Relaxed crystal structures

Fe3Ni13 (Im-3m), relaxed in r2SCAN:
{"group": "Im-3m", "cell": {"a": 7.012}, "sites": [["Fe", "6b", 0, 0.5, 0.5], ["Ni", "2a", 0, 0, 0], ["Ni", "24h", 0, 0.2496, 0.2496]]}

FeIr7 (P4/mmm), relaxed in r2SCAN:
{"group": "P4/mmm", "cell": {"a": 3.824, "c": 7.662}, "sites": [["Fe", "1a", 0, 0, 0], ["Ir", "1c", 0.5, 0.5, 0], ["Ir", "4i", 0, 0.5, 0.2496], ["Ir", "1b", 0, 0, 0.5], ["Ir", "1d", 0.5, 0.5, 0.5]]}
